Relaxed crystal structures

SrZrSe2S (Pnma), relaxed in r2SCAN+rVV10:
{"group": "Pnma", "cell": {"a": 8.987, "b": 3.92, "c": 14.118}, "sites": [["Sr", "4c", 0.4525, 0.25, 0.8189], ["Zr", "4c", 0.1633, 0.25, 0.0546], ["Se", "4c", 0.2818, 0.25, 0.2219], ["Se", "4c", 0.1619, 0.25, 0.483], ["S", "4c", 0.0087, 0.25, 0.8971]]}
